Relaxed surfaces of PON9 (P21/c)

Miller indices refer to the conventional cell with roughly a = 7.1 Å, b = 12.2 Å, c = 7.7 Å, beta = 111.9°. A slab's termination, or an adsorbate's site, needn't be the most stable one. Unless it was free, the lattice is the bulk crystal's, which may come from another functional.

A (021) slab (108 N, 12 O and 12 P atoms), relaxed in r2SCAN+rVV10:
132
Lattice="6.9693 0 0 1.3485 18.613 0 0 0 29.4387" pbc="T T F"
N 1.138 0.022 6.819
N 3.023 4.974 7.208
N 2.044 18.424 7.828
N 2.613 15.313 7.942
N 2.896 4.634 8.271
N 7.361 11.122 8.368
N 2.671 14.379 8.568
O 0.69 6.657 8.752
N 0.839 10.176 8.781
N 1.431 18.176 8.866
O 2.154 1.844 9.045
N 2.645 13.29 9.141
N 4.08 7.283 9.245
N 1.442 9.206 9.238
N 5.553 2.613 9.314
N 2.84 4.375 9.477
N 5.048 7.769 9.547
P 0.615 7.804 9.651
N 6.507 2.981 9.783
N 6.029 8.405 9.927
N 3.766 17.472 9.91
P 2.059 2.979 9.964
N 5.033 12.61 10.084
P 2.209 17.977 10.322
N 0.502 3.463 10.373
N 4.725 18.084 10.377
P 3.488 13.065 10.573
N 6.001 13.187 10.578
N 1.422 16.557 10.76
N 5.668 18.564 10.761
N 2.743 11.625 10.962
N 6.951 13.654 10.958
N 1.314 7.629 11.163
O 0.783 0.439 11.315
N 2.817 2.864 11.449
N 5.25 5.39 11.428
N 3.365 10.661 11.397
O 3.428 14.175 11.526
N 1.345 6.515 11.688
N 3.817 9.707 11.783
N 6.961 10.566 11.795
N 1.398 16.236 11.948
N 1.443 5.56 12.269
N 4.81 5.171 12.439
N 2.206 2.592 12.476
N 5.592 2.21 12.598
N 6.902 10.155 12.839
N 1.298 15.839 12.995
N 4.516 16.64 13.041
N 5.647 1.261 13.197
O 4.809 12.157 13.28
N 4.936 15.67 13.426
N 1.763 2.368 13.485
N 4.206 4.912 13.474
O 6.234 7.293 13.557
N 5.613 0.157 13.743
N 1.251 12.756 13.766
N 5.524 14.683 13.852
N 2.659 7.885 14.037
N 6.923 9.821 14.023
N 2.21 13.201 14.151
P 4.731 13.265 14.237
N 3.62 8.328 14.42
N 6.538 4.282 14.536
P 6.143 8.414 14.497
N 3.181 13.763 14.649
N 2.327 18.037 14.79
P 4.985 4.773 14.941
N 4.59 8.905 14.902
N 0.539 4.859 15.018
P 7.746 18.535 15.201
N 3.298 18.599 15.287
N 4.205 3.366 15.416
N 1.499 5.302 15.402
N 6.952 17.117 15.586
N 2.908 0.431 15.673
N 5.516 13.03 15.696
O 4.895 5.894 15.881
N 6.923 8.275 15.964
N 2.396 10.819 15.954
N 7.54 16.13 16.012
O 6.319 1.03 16.159
N 5.481 11.926 16.242
N 7.96 15.16 16.397
N 4.209 15.961 16.444
N 4.227 3.032 16.6
N 5.536 10.977 16.841
N 6.319 8.016 17
N 1.953 10.595 16.963
N 2.716 7.627 17.17
N 4.11 15.564 17.49
N 4.167 2.621 17.644
N 0.342 3.48 17.656
N 2.814 6.672 17.751
O 2.079 17.625 17.913
N 0.794 2.526 18.042
N 5.879 7.797 18.011
N 1.342 10.323 17.989
O 3.376 12.748 18.123
N 2.845 5.558 18.276
N 1.416 1.562 18.476
N 5.526 18.146 18.48
N 6.809 13.236 18.678
N 4.086 15.243 18.678
N 5.127 0 18.861
P 0.671 0.122 18.866
N 3.657 9.724 19.065
N 7.751 13.716 19.062
P 3.298 13.823 19.117
N 6.095 0.577 19.355
N 5.099 4.782 19.512
P 2.1 10.208 19.474
N 1.741 14.328 19.529
N 4.621 10.206 19.655
P 3.544 5.383 19.787
N 6.08 5.418 19.892
N 1.319 8.812 19.962
N 5.575 10.574 20.125
N 2.717 3.981 20.201
N 7.049 5.904 20.194
N 2.862 18.51 20.297
O 2.005 11.343 20.394
N 4.077 13.624 20.572
N 3.32 3.011 20.657
O 3.469 6.53 20.686
N 2.836 17.421 20.871
N 3.767 2.065 21.071
N 1.263 8.553 21.168
N 2.894 16.487 21.497
N 3.464 13.376 21.611
N 1.136 8.213 22.23
N 3.021 13.165 22.62

A (120) slab (108 N, 12 O and 12 P atoms), relaxed in r2SCAN+rVV10 with the first 79 atoms held:
132
Lattice="7.6417 0 0 -2.5156 17.6766 0 0 0 30.2393" pbc="T T F"
N 4.133 7.493 11.227
O 0.85 12.276 11.331
N 0.461 6.538 11.409
N 2.675 10.34 11.4
N 6.029 10.691 11.489
N 5.289 2.51 11.627
P 2.244 11.942 11.636
N 4.58 15.718 11.629
N 0.801 2.831 11.879
N 4.325 6.674 11.973
N -0.163 6.994 12.226
N 5.672 11.463 12.224
P 0.366 15.239 12.217
N 4.665 2.966 12.444
N 4.224 16.49 12.364
O 1.76 14.905 12.522
N -0.064 16.841 12.452
N 0.993 2.012 12.626
N 4.666 5.81 12.776
N -0.798 14.358 13.045
N 3.757 17.397 13.052
N 2.736 12.014 13.23
O 2.108 5.247 13.282
N 3.994 3.334 13.4
N 0.403 17.459 13.409
P 3.502 4.917 13.592
N 0.312 9.743 13.653
N 3.408 12.94 13.668
N -0.456 13.492 13.846
N 6.93 4.295 14.026
N 3.658 8.709 14.075
N 3.275 0.457 14.234
N 4.031 13.72 14.185
N 0.504 8.936 14.413
N 4.282 9.489 14.591
N -0.265 12.686 14.606
P 4.187 17.511 14.667
N 6.211 1.418 14.859
N -0.355 4.97 14.85
N 4.954 10.415 15.03
O -2.06 17.182 14.977
N 3.932 5.032 15.207
N 0.846 8.071 15.214
N 3.023 16.619 15.483
N 1.57 2.74 15.633
O 5.929 7.524 15.737
N 5.539 1.786 15.816
N 0.111 5.588 15.807
N 3.466 5.939 15.896
P -0.319 7.19 16.043
N 2.017 10.966 16.035
N 0.21 15.434 16.033
N 3.365 15.755 16.286
N 1.762 1.922 16.38
N 4.916 2.242 16.632
N 3.109 6.71 16.631
P 5.445 10.487 16.623
N 1.661 11.738 16.77
O -0.803 10.153 16.929
N 5.015 12.089 16.859
N -0.413 15.891 16.85
N 3.556 14.936 17.033
N 2.103 1.058 17.183
N 4.281 9.606 17.452
N 1.194 12.645 17.459
N 0.173 7.262 17.636
O 7.187 0.495 17.689
N 5.481 12.707 17.816
N -1.085 16.258 17.807
P 0.939 0.165 17.999
N 5.391 4.99 18.06
N 0.845 8.188 18.075
N 4.622 8.74 18.253
N 1.851 17.219 18.432
N 1.095 3.956 18.481
N 1.468 8.968 18.591
N -1.803 13.381 18.64
N 5.582 4.184 18.82
N 4.814 7.934 19.013
N -1.174 12.174 6.772
N 0.065 7.273 7.144
N 2.458 2.922 7.285
N -0.902 11.371 7.51
N 1.934 3.624 7.99
N -0.502 7.705 8.013
N -0.484 10.509 8.287
N 1.288 4.438 8.654
O 4.635 9.978 8.902
N -1.108 8.061 9.023
P 6.026 9.647 9.2
N 2.834 14.492 9.244
N 1.843 9.063 9.608
N -1.402 13.445 9.673
N 3.043 13.686 9.999
N -0.782 14.231 10.186
P 1.652 4.599 10.285
N 1.11 6.168 10.437
N 2.204 9.729 10.436
O 3.043 4.297 10.629
N -0.114 15.161 10.622
N -1.131 9.796 10.796
N 3.402 12.826 10.802
N 0.472 3.699 11.074
N 1.705 4.762 18.973
P 1.659 12.759 19.063
N 4.722 0.217 19.259
N 1.152 14.34 19.256
N 2.349 5.72 19.391
O 3.045 12.421 19.376
N 1.364 0.271 19.615
N 5.919 3.311 19.615
N 0.517 11.872 19.943
O 3.352 2.754 20.107
N 5.18 0.835 20.219
N 0.902 1.162 20.328
N 0.561 14.709 20.269
P 4.745 2.442 20.444
N 0.942 11.05 20.757
P 2.927 5.769 20.96
N 0.553 1.912 21.088
N 0.009 15.163 21.138
O 4.311 5.362 21.211
N 2.594 7.382 21.265
N 1.228 10.279 21.524
N 1.729 4.951 21.806
N 3.466 8.087 21.773
N 5.193 2.528 22.042
N 4.182 8.83 22.22
N 5.895 3.431 22.49
N 2.056 4.106 22.638
N 6.536 4.187 23.018
N 2.238 3.313 23.414
